Relaxed point defects in Cu2HgSiTe3S (Cm)

Each is one defect in a periodic cell, named by the atoms that it adds and removes. Nearby atoms may have rearranged, and its site needn't be the most stable one. Unless it was free, the lattice is the bulk crystal's, which may come from another functional.

One interstitial F atom (Cu12FHg6S6Si6Te18, charge -1), loosely relaxed in r2SCAN+rVV10:
49
Lattice="4.095 8.4656 -5.6795 4.3162 8.4656 5.6626 8.4113 -8.4656 -0.0169" pbc="T T T"
S 12.358 0.055 -4.461
S 8.196 4.237 -4.447
Si 10.667 0.015 -3.122
Hg 10.521 4.199 -3.073
Si 6.476 4.258 -3.132
Hg 6.258 8.497 -3.023
Te 2.15 1.706 -1.563
Te 6.326 -2.289 -1.468
Te 10.522 -1.949 -1.529
Te 10.513 1.933 -1.473
Te 6.355 6.184 -1.517
Te 14.765 6.179 -1.478
Te 10.596 6.515 -1.532
Te 6.338 10.817 -1.495
Te 6.323 2.366 -1.446
Te 10.55 10.314 -1.431
Cu 8.471 -6.565 -0.121
Cu 8.411 -1.86 -0.054
Cu 4.115 2.409 -0.073
Cu 12.608 2.447 -0.08
Cu 4.174 6.214 -0.088
Cu 8.507 6.617 -0.12
Cu 8.393 1.968 -0.011
Cu 12.631 6.19 -0.049
Cu 8.389 10.441 -0.033
Cu 12.635 10.814 -0.036
Cu 4.268 -2.291 0.06
Cu 8.372 15.043 0.066
Te 8.754 -4.209 0.998
Te 4.386 8.61 1.016
Te 4.539 0.087 1.079
Te 8.69 4.287 1.103
Te 12.895 8.51 1.082
Te 8.673 12.721 1.13
S 8.303 0.035 1.2
S 4.101 4.294 1.212
S 12.491 4.304 1.206
S 8.35 8.523 1.157
F 6.434 6.551 1.477
Si 6.546 8.027 2.323
Si 6.609 0 2.543
Si 2.403 4.279 2.532
Si 10.782 4.264 2.528
Hg 10.554 0.025 2.677
Hg 10.501 8.514 2.679
Hg 6.311 12.541 2.807
Hg 6.356 4.223 2.889
Te 10.665 2.354 4.203
Te 6.452 6.543 4.425

One interstitial F atom (Cu12FHg6S6Si6Te18, charge +1), loosely relaxed in r2SCAN+rVV10:
49
Lattice="4.095 8.4656 -5.6795 4.3162 8.4656 5.6626 8.4113 -8.4656 -0.0169" pbc="T T T"
S 8.231 4.269 -4.496
S 12.625 0.189 -4.3
Si 6.507 4.259 -3.203
Si 10.881 0.058 -3.068
Hg 10.524 4.225 -3.001
Hg 6.514 8.511 -2.826
Te 6.515 2.25 -1.656
Te 6.334 -2.285 -1.501
Te 10.553 -1.918 -1.507
Te 2.142 1.892 -1.514
Te 6.307 6.098 -1.484
Te 10.439 6.562 -1.503
Te 6.345 10.927 -1.47
Te 10.559 1.945 -1.448
Te 10.57 10.369 -1.441
Te 14.461 6.838 -0.75
Cu 4.366 2.125 -0.312
Cu 4.157 -2.33 -0.115
Cu 8.406 -1.823 -0.094
Cu 4.185 5.997 -0.089
Cu 8.341 6.557 -0.054
Cu 8.407 10.432 -0.066
Cu 8.506 -6.47 0.015
Cu 8.439 1.914 -0.003
Cu 12.618 2.247 -0.015
Cu 12.66 10.809 -0.021
Cu 12.271 5.985 0.083
Cu 8.426 15.225 0.155
Te 4.555 -0.029 1.044
S 4.239 3.98 0.966
Te 8.73 12.777 1.009
Te 8.797 -4.115 1.064
Te 8.682 4.259 1.07
Te 4.393 8.368 1.063
S 8.129 8.488 1.099
Te 13.072 8.509 1.101
S 8.333 0.016 1.225
S 12.474 4.127 1.268
Si 2.578 4.07 2.295
Si 6.621 0.023 2.548
Si 6.471 8.441 2.523
Si 10.756 4.224 2.56
Hg 10.192 8.403 2.621
Hg 10.557 0.134 2.706
Hg 6.337 4.199 2.668
Hg 6.42 12.688 2.652
F 2.983 5.485 3.029
Te 6.337 6.533 4.19
Te 10.716 2.425 4.291
